Relaxed structures: I-43m Ca4Al6O13(100) on P4/nmm CaHI(001)

1 cell of Ca4Al6O13(100) on 5 of CaHI(001), with [001] along [120]; the film is strained by +2.1% and +2.1% in the plane and −2.5% along its normal. The learned potential PET-MAD placed the film on the substrate, for up to three pairs of terminations. DFT then relaxed up to 6 Å on each side of the interface, with the rest of the substrate held and the rest of the film rigid, and the same atoms of each slab alone.

The interface (30 Al, 50 Ca, 30 H, 30 I and 65 O atoms), relaxed in r2SCAN+rVV10:
205
Lattice="4.0116 8.0232 0 -8.0232 4.0116 0 0 0 60.48" pbc="T T F"
I -6.014 4.011 6.683
I -2.003 4.011 6.683
I -6.014 8.022 6.683
I -2.003 8.022 6.683
I 2.009 8.022 6.683
Ca -4.01 2.004 8.276
Ca 0.002 2.004 8.276
Ca -4.01 6.016 8.276
Ca 0.002 6.016 8.276
Ca -4.01 10.027 8.276
H -2.008 2.005 9.488
H -8.021 4.011 9.488
H -4.01 4.011 9.488
H 0.002 4.011 9.488
H -6.019 6.017 9.488
H -2.008 6.017 9.488
H 2.004 6.017 9.488
H -4.01 8.023 9.488
H 0.002 8.023 9.488
H -2.008 10.028 9.488
Ca -6.017 4.012 10.7
Ca -2.006 4.012 10.7
Ca 2.006 4.012 10.7
Ca -2.006 8.023 10.7
Ca 2.006 8.023 10.7
I -4.012 2.006 12.272
I 0 2.006 12.272
I -4.012 6.017 12.272
I 0 6.017 12.272
I -4.012 10.029 12.272
I -6.017 4.012 15.457
I -2.006 4.012 15.457
I 2.006 4.012 15.457
I -2.006 8.023 15.457
I 2.006 8.023 15.457
Ca -4.012 2.006 17.029
Ca 0 2.006 17.029
Ca -4.012 6.017 17.029
Ca 0 6.017 17.029
Ca -4.012 10.029 17.029
H 0 0 18.243
H -2.006 2.006 18.243
H -4.012 4.012 18.243
H 0 4.012 18.243
H -6.017 6.017 18.243
H -2.006 6.017 18.243
H 2.006 6.017 18.243
H -4.012 8.023 18.243
H 0 8.023 18.243
H -2.006 10.029 18.243
Ca -6.017 4.012 19.458
Ca -2.006 4.012 19.458
Ca 2.006 4.012 19.458
Ca -2.006 8.023 19.458
Ca 2.006 8.023 19.458
I -4.012 2.006 21.03
I 0 2.006 21.03
I -4.012 6.017 21.03
I 0 6.017 21.03
I -4.012 10.029 21.03
I -6.017 4.012 24.215
I -2.006 4.012 24.215
I 2.006 4.012 24.215
I -2.006 8.023 24.215
I 2.006 8.023 24.215
Ca -0.001 6.014 25.703
Ca 0.03 1.964 25.815
Ca -4.046 2.052 25.796
Ca -4.05 5.989 25.798
Ca -3.962 10.057 25.805
H -0.01 4.022 26.93
H -2.001 6.029 26.937
H 2.009 6.008 26.926
H 0.009 8.018 26.914
H -2.022 2.013 26.954
H -3.998 8.012 26.986
H -4.028 4.02 27.056
H -6.009 6.013 27.055
H -1.998 10.031 27.055
H -4.004 12.023 27.059
Ca 1.977 4.02 28.089
Ca -2.017 4.051 28.099
Ca -1.934 8.018 28.107
Ca 1.983 8 28.068
Ca -5.988 4.011 28.798
I -0.105 2.217 29.679
I 0.037 6.029 29.724
I -4.128 9.859 29.732
I -3.811 6.108 29.77
I 0.097 9.876 29.767
O -6.065 4.067 31.064
Ca 3.805 8.109 31.865
Al -4.918 4.812 32.114
O -3.735 3.8 32.865
O -5.247 6.263 32.928
O 1.823 8.443 32.869
Ca -0.113 9.586 33.227
O -1 4.796 33.405
O 0.282 1.239 33.643
Al -2.464 4.111 34.06
Al -6.36 6.148 34.241
Al -1.349 1.039 34.267
Al 0.289 4.998 34.459
O -1.824 9.329 34.555
O -2.209 2.492 34.808
O 1.227 3.682 35.001
O -2.879 5.196 35.382
O 0.372 6.421 35.396
O -5.828 5.08 35.529
Ca -1.847 7.332 35.515
O 2.93 7.896 35.544
Ca -2.871 11.072 35.532
Al -4.313 5.114 36.388
Al 1.654 7.104 36.431
Ca -2.259 2.476 37.166
O -4.202 3.639 37.334
Ca 1.599 3.658 37.294
O -4.424 6.624 37.277
O 2.374 5.802 37.368
O 0.911 8.399 37.351
O -1.78 7.451 37.772
O -2.914 10.793 37.772
Al -5.375 3.095 38.532
O -0.342 3.107 38.532
Al -3.331 7.127 38.533
Al -0.352 8.139 38.53
Al -4.342 10.106 38.53
O -4.02 8.555 39.291
O -0.676 9.69 39.29
O -5.631 4.359 39.725
O -3.075 5.863 39.724
O 0.173 6.99 39.748
O 3.154 7.244 39.747
Ca 0.269 1.21 39.807
Ca -0.953 5 39.808
Al -4.353 5.111 40.672
Al 1.664 7.117 40.672
Ca -4.244 8.511 41.537
Ca -0.451 9.733 41.537
O -3.6 3.832 41.618
O 1.791 5.627 41.596
O -5.105 6.389 41.619
O 1.539 8.607 41.596
O 0.226 1.434 42.053
O -0.909 4.776 42.054
Al -1.325 1.11 42.814
Al -2.337 4.089 42.811
Al 0.643 5.101 42.813
Al -6.369 6.133 42.811
O -2.348 9.124 42.814
O -2.014 2.537 43.572
O 1.33 3.673 43.572
O -5.845 4.985 44.03
O -2.864 5.238 44.028
O 0.386 6.365 44.006
O 2.942 7.869 44.006
Ca -1.737 7.227 44.088
Ca -2.959 11.018 44.09
Al -4.353 5.111 44.953
Al 1.665 7.117 44.953
Ca -2.238 2.494 45.818
Ca 1.555 3.716 45.818
O -4.226 3.621 45.877
O 2.417 5.838 45.899
O -4.479 6.602 45.877
O 0.912 8.395 45.9
O -1.78 7.451 46.334
O -2.914 10.793 46.335
Al -5.375 3.095 47.095
O -0.342 3.107 47.095
Al -3.331 7.127 47.095
Al -0.352 8.139 47.092
Al -4.342 10.106 47.093
O -4.02 8.555 47.853
O -0.676 9.69 47.853
O -5.606 4.363 48.289
Ca -1.011 5.024 48.327
O -3.087 5.873 48.296
O 0.181 6.942 48.271
O 3.129 7.278 48.262
Ca 0.304 1.178 48.402
Al 1.656 7.15 49.199
Al -4.362 5.136 49.266
Ca -4.187 8.507 50.103
O 1.53 8.608 50.145
Ca -0.512 9.845 50.126
O 1.833 5.71 50.206
O -5.128 6.377 50.231
O -3.583 3.923 50.268
O -0.881 4.853 50.642
O 0.298 1.34 50.663
O -2.56 9.646 51.005
Al 0.738 4.849 51.175
Al -1.29 1.045 51.359
Al -2.287 4.146 51.448
Al -6.333 6.1 51.484
O -1.942 2.535 52.005
O 1.411 3.677 52.162
Ca -3.148 11.032 52.551
O -5.901 4.926 52.708
O 2.775 8.069 52.803
O -2.919 4.956 52.857
Al -4.418 4.25 53.206
O -4.61 2.637 53.717
Ca -2.644 1.597 53.795

The strained slab of I-43m Ca4Al6O13(100) alone (30 Al, 20 Ca and 65 O atoms), relaxed in r2SCAN+rVV10:
115
Lattice="4.0116 8.0232 0 -8.0232 4.0116 0 0 0 35.84" pbc="T T F"
Ca -0.206 0.252 6.958
O -6.177 3.453 6.974
Al -5.011 4.54 7.557
O -5.313 6.166 7.905
O 1.751 8.574 7.934
O -3.583 3.741 8.03
Ca -0.33 9.606 8.166
O -0.931 4.805 8.563
O 0.168 1.453 8.703
Al -2.372 4.096 9.245
Al -6.378 6.184 9.286
Al -1.416 1.098 9.372
Al 0.373 5.003 9.589
O -1.784 9.282 9.718
O -2.119 2.543 10.077
O 1.373 3.721 10.094
O -5.785 5.026 10.48
O -2.872 5.229 10.495
O 0.401 6.405 10.544
Ca -1.783 7.297 10.629
O 2.933 7.861 10.555
Ca -2.861 11.014 10.614
Al -4.329 5.115 11.46
Al 1.69 7.12 11.53
Ca -2.276 2.493 12.342
O -4.229 3.648 12.423
Ca 1.607 3.689 12.414
O -4.458 6.596 12.404
O 2.398 5.812 12.466
O 0.945 8.393 12.477
O -1.775 7.447 12.877
O -2.91 10.79 12.878
Al -5.37 3.091 13.638
O -0.338 3.103 13.638
Al -3.327 7.123 13.638
Al -0.347 8.135 13.635
Al -4.338 10.102 13.636
O -4.016 8.551 14.396
O -0.671 9.687 14.396
O -5.627 4.355 14.83
O -3.071 5.859 14.83
Ca 0.274 1.206 14.913
Ca -0.949 4.997 14.914
O 0.177 6.987 14.854
O 3.158 7.24 14.852
Al -4.348 5.107 15.777
Al 1.669 7.113 15.777
Ca -4.239 8.507 16.642
Ca -0.446 9.729 16.642
O -3.596 3.828 16.724
O 1.795 5.623 16.701
O -5.101 6.385 16.724
O 1.543 8.604 16.701
O 0.231 1.43 17.159
O -0.904 4.772 17.159
Al -1.321 1.106 17.919
Al -2.332 4.085 17.917
Al 0.647 5.097 17.919
Al -6.365 6.129 17.917
O -2.343 9.12 17.919
O -2.01 2.533 18.678
O 1.335 3.669 18.677
O -5.84 4.981 19.135
O -2.859 5.234 19.133
O 0.391 6.361 19.111
O 2.947 7.865 19.111
Ca -1.732 7.223 19.194
Ca -2.954 11.014 19.195
Al -4.349 5.107 20.058
Al 1.669 7.113 20.059
Ca -2.233 2.49 20.924
Ca 1.56 3.712 20.924
O -4.222 3.617 20.983
O 2.421 5.834 21.005
O -4.474 6.598 20.983
O 0.917 8.391 21.006
O -1.775 7.447 21.44
O -2.91 10.79 21.44
Al -5.37 3.091 22.2
O -0.338 3.103 22.201
Al -3.327 7.123 22.201
Al -0.347 8.135 22.198
Al -4.338 10.102 22.198
O -4.016 8.551 22.959
O -0.671 9.687 22.958
O -5.602 4.359 23.394
Ca -1.006 5.02 23.433
O -3.083 5.869 23.401
O 0.185 6.938 23.376
O 3.134 7.274 23.367
Ca 0.308 1.174 23.508
Al 1.66 7.146 24.305
Al -4.357 5.133 24.372
Ca -4.182 8.503 25.209
Ca -0.507 9.842 25.231
O 1.838 5.706 25.312
O -5.124 6.373 25.337
O 1.534 8.604 25.251
O -3.579 3.919 25.373
O -0.876 4.849 25.747
O 0.302 1.336 25.768
O -2.556 9.642 26.111
Al 0.743 4.845 26.281
Al -1.285 1.041 26.465
Al -2.282 4.142 26.553
Al -6.329 6.097 26.59
O -1.938 2.531 27.11
O 1.415 3.673 27.267
Ca -3.144 11.028 27.657
O -5.896 4.922 27.814
O 2.78 8.065 27.908
O -2.914 4.952 27.962
Al -4.413 4.246 28.311
O -4.606 2.633 28.823
Ca -2.639 1.593 28.901
